Relaxed structures: Pnma PtSi(101) on P63/mmc Zr2InN(0001)

4 cells of PtSi(101) on 12 of Zr2InN(0001), with [11-1] along [5-4-10]; the film is strained by −0.4% and −4.4% in the plane and +2.1% along its normal. The learned potential PET-MAD placed the film on the substrate, for up to three pairs of terminations. DFT then relaxed up to 6 Å on each side of the interface, with the rest of the substrate held and the rest of the film rigid, and the same atoms of each slab alone.

The interface (24 In, 24 N, 48 Pt, 48 Si and 48 Zr atoms), relaxed in r2SCAN+rVV10:
192
Lattice="-1.6427 8.5357 0 -13.1415 0 0 0 0 40.32" pbc="T T F"
In -13.146 1.886 7.409
In -9.861 1.886 7.409
In -6.576 1.886 7.409
In -3.29 1.886 7.409
In -11.504 4.731 7.409
In -8.218 4.731 7.409
In -4.933 4.731 7.409
In -1.647 4.731 7.409
In -13.146 7.576 7.409
In -9.861 7.576 7.409
In -6.576 7.576 7.409
In -3.29 7.576 7.409
Zr -11.501 0.948 9.903
Zr -8.216 0.948 9.903
Zr -4.931 0.948 9.903
Zr -1.645 0.948 9.903
Zr -13.144 3.794 9.903
Zr -9.859 3.794 9.903
Zr -6.573 3.794 9.903
Zr -3.288 3.794 9.903
Zr -11.501 6.639 9.903
Zr -8.216 6.639 9.903
Zr -4.931 6.639 9.903
Zr -1.645 6.639 9.903
N -9.857 0 11.125
N -6.571 0 11.125
N -3.286 0 11.125
N 0 0 11.125
N -11.499 2.845 11.125
N -8.214 2.845 11.125
N -4.928 2.845 11.125
N -1.643 2.845 11.125
N -13.142 5.69 11.125
N -9.856 5.69 11.125
N -6.571 5.69 11.125
N -3.286 5.69 11.125
Zr -13.142 1.897 12.395
Zr -9.856 1.897 12.395
Zr -6.571 1.897 12.395
Zr -3.285 1.897 12.395
Zr -11.499 4.742 12.395
Zr -8.213 4.742 12.395
Zr -4.928 4.742 12.395
Zr -1.643 4.742 12.395
Zr -13.142 7.587 12.395
Zr -9.856 7.587 12.395
Zr -6.571 7.587 12.395
Zr -3.285 7.587 12.395
In -11.499 0.948 14.864
In -8.213 0.948 14.864
In -4.928 0.948 14.864
In -1.643 0.948 14.864
In -13.141 3.794 14.864
In -9.856 3.794 14.864
In -6.571 3.794 14.864
In -3.285 3.794 14.864
In -11.499 6.639 14.864
In -8.213 6.639 14.864
In -4.928 6.639 14.864
In -1.643 6.639 14.864
Zr -13.13 1.889 17.329
Zr -9.863 1.907 17.325
Zr -1.64 4.748 17.27
Zr -11.503 4.767 17.297
Zr -8.207 4.772 17.317
Zr -4.939 4.788 17.34
Zr -13.157 7.618 17.337
Zr -9.889 7.601 17.323
Zr -6.553 1.925 17.358
Zr -3.298 1.895 17.356
Zr -6.572 7.631 17.393
Zr -3.318 7.601 17.354
N -1.624 2.836 18.539
N -8.174 2.896 18.55
N -9.927 5.696 18.52
N -13.156 5.76 18.544
N -13.134 0.005 18.603
N -9.894 0.034 18.574
N -6.598 0.028 18.581
N -3.299 0.032 18.65
N -11.478 2.85 18.572
N -4.938 2.893 18.605
N -3.348 5.689 18.551
N -6.589 5.792 18.618
Zr -13.141 3.83 19.705
Zr -1.611 0.944 19.849
Zr -8.23 1.022 19.789
Zr -9.843 3.814 19.753
Zr -3.224 3.814 19.753
Zr -6.537 3.892 19.817
Zr -1.726 6.594 19.778
Zr -8.323 6.663 19.785
Zr -11.548 0.974 19.92
Zr -11.551 6.715 19.876
Zr -5.007 1.002 19.953
Zr -4.991 6.751 20.011
Si -1.339 4.735 21.95
Pt -9.633 0.472 22.103
Pt -3.031 0.556 22.112
Pt -6.685 2.54 22.107
Pt -13.176 2.673 22.115
Pt -10.285 4.839 22.112
Pt -3.754 4.96 22.101
Pt -7.189 6.996 22.124
Pt -13.781 7.154 22.128
Si -7.151 0.193 22.234
Si -4.28 2.573 22.221
Si -3.099 7.294 22.433
Si -9.025 2.85 22.591
Si -11.529 6.715 22.554
Si -6.098 4.964 22.742
Si -11.899 0.897 22.96
Si -8.594 5.654 23.63
Si -1.332 1.379 23.669
Si -11.564 3.544 23.704
Si -5.704 7.782 23.805
Si -3.135 4.026 24.305
Si -6.033 1.803 24.373
Si -13.428 6.112 24.388
Si -10.537 8.261 24.446
Pt -10.204 1.696 24.582
Pt -3.661 1.678 24.623
Pt -7.363 3.757 24.556
Pt -0.799 3.78 24.622
Pt -8.173 7.989 24.623
Pt -1.656 8.045 24.593
Pt -11.031 5.858 24.709
Pt -4.499 5.909 24.662
Pt -7.817 1.393 26.202
Pt -1.28 1.389 26.186
Pt -11.541 3.5 26.201
Pt -4.954 3.504 26.225
Pt -8.633 5.638 26.176
Pt -2.075 5.656 26.223
Pt -12.354 7.808 26.215
Pt -5.798 7.81 26.212
Si -12.061 1.171 26.404
Si -9.162 3.313 26.402
Si -6.282 5.427 26.377
Si -3.425 7.573 26.395
Si -3.661 1.624 27.094
Si -0.787 3.758 27.094
Si -11.053 5.892 27.094
Si -8.179 8.026 27.094
Si -9.104 0.106 27.871
Si -6.229 2.24 27.871
Si -3.355 4.374 27.871
Si -13.621 6.508 27.871
Si -0.712 0.561 28.548
Si -10.978 2.695 28.548
Si -8.104 4.829 28.548
Si -5.229 6.962 28.548
Pt -4.949 0.347 28.7
Pt -2.075 2.48 28.7
Pt -12.342 4.614 28.7
Pt -9.467 6.748 28.7
Pt -11.493 0.348 28.759
Pt -8.618 2.482 28.759
Pt -5.744 4.616 28.759
Pt -2.869 6.75 28.759
Pt -9.095 0.106 30.301
Pt -2.549 0.154 30.294
Pt -6.22 2.24 30.301
Pt -12.816 2.288 30.294
Pt -9.941 4.422 30.294
Pt -3.346 4.373 30.301
Pt -13.612 6.507 30.301
Pt -7.066 6.555 30.294
Si -3.89 2.088 30.66
Si -1.015 4.222 30.66
Si -11.282 6.356 30.66
Si -8.407 8.49 30.66
Si -11.53 0.431 31.262
Si -8.655 2.565 31.262
Si -5.78 4.698 31.262
Si -2.906 6.832 31.262
Si -0.993 1.081 32.11
Si -11.26 3.215 32.11
Si -8.385 5.349 32.11
Si -5.511 7.483 32.11
Pt -9.963 1.327 32.753
Pt -3.396 1.339 32.814
Pt -13.663 3.473 32.814
Pt -7.088 3.461 32.753
Pt -10.788 5.607 32.814
Pt -4.213 5.595 32.753
Pt -14.48 7.729 32.753
Pt -7.913 7.741 32.814
Si -5.753 1.515 32.956
Si -2.878 3.649 32.956
Si -13.145 5.783 32.956
Si -10.27 7.917 32.956

The strained slab of Pnma PtSi(101) alone (48 Pt and 48 Si atoms), relaxed in r2SCAN+rVV10:
96
Lattice="-1.6427 8.5357 0 -13.1415 0 0 0 0 25.6" pbc="T T F"
Si -7 0.263 7.009
Si -1.251 4.531 7.01
Pt -13.093 2.687 7.597
Si -4.306 2.669 7.596
Si -11.698 6.937 7.596
Pt -7.343 6.955 7.597
Pt -9.207 0.68 7.702
Pt -6.736 2.501 7.679
Pt -3.457 4.948 7.702
Pt -14.128 6.769 7.679
Pt -2.921 0.685 7.755
Pt -10.313 4.953 7.755
Si -11.786 0.799 8.278
Si -6.037 5.067 8.278
Si -9.028 3.07 8.419
Si -3.279 7.338 8.419
Si -1.268 1.562 9.173
Si -11.621 3.62 9.172
Si -8.66 5.83 9.173
Si -5.872 7.888 9.173
Si -6.091 1.938 9.854
Si -3.159 4.111 9.867
Si -13.483 6.206 9.854
Si -10.55 8.379 9.867
Pt -10.324 1.749 10.117
Pt -7.348 3.957 10.101
Pt -4.575 6.017 10.117
Pt -1.599 8.225 10.101
Pt -3.757 1.827 10.172
Pt -0.827 3.891 10.181
Pt -11.149 6.095 10.172
Pt -8.22 8.159 10.181
Pt -7.862 1.55 11.736
Pt -1.321 1.521 11.704
Pt -11.571 3.671 11.706
Pt -8.714 5.789 11.704
Pt -2.112 5.818 11.736
Pt -5.822 7.939 11.706
Pt -4.988 3.691 11.764
Pt -12.38 7.958 11.764
Si -12.101 1.333 11.919
Si -9.214 3.454 11.891
Si -6.351 5.6 11.919
Si -3.464 7.722 11.891
Si -3.695 1.766 12.592
Si -0.821 3.9 12.592
Si -11.088 6.034 12.592
Si -8.213 8.168 12.592
Si -9.138 0.248 13.368
Si -6.263 2.382 13.368
Si -3.389 4.516 13.368
Si -13.655 6.649 13.368
Si -0.745 0.702 14.046
Si -11.012 2.836 14.046
Si -8.138 4.97 14.046
Si -5.263 7.104 14.046
Pt -4.983 0.488 14.198
Pt -2.109 2.622 14.198
Pt -12.376 4.756 14.198
Pt -9.501 6.89 14.198
Pt -11.527 0.49 14.257
Pt -8.652 2.624 14.257
Pt -5.778 4.758 14.257
Pt -2.903 6.892 14.257
Pt -9.129 0.247 15.799
Pt -2.583 0.295 15.791
Pt -12.85 2.429 15.791
Pt -6.254 2.381 15.799
Pt -3.38 4.515 15.799
Pt -9.975 4.563 15.791
Pt -13.646 6.649 15.799
Pt -7.1 6.697 15.791
Si -6.799 0.096 16.157
Si -3.924 2.23 16.157
Si -1.049 4.364 16.157
Si -11.316 6.498 16.157
Si -11.564 0.572 16.759
Si -8.689 2.706 16.759
Si -5.814 4.84 16.759
Si -2.94 6.974 16.759
Si -1.027 1.223 17.608
Si -11.294 3.357 17.608
Si -8.419 5.491 17.608
Si -5.545 7.625 17.608
Pt -9.997 1.469 18.25
Pt -3.43 1.481 18.312
Pt -13.697 3.615 18.312
Pt -7.122 3.603 18.25
Pt -10.822 5.749 18.312
Pt -4.247 5.737 18.25
Pt -14.514 7.871 18.25
Pt -7.947 7.883 18.312
Si -5.787 1.657 18.453
Si -2.912 3.79 18.453
Si -13.179 5.924 18.453
Si -10.304 8.058 18.453
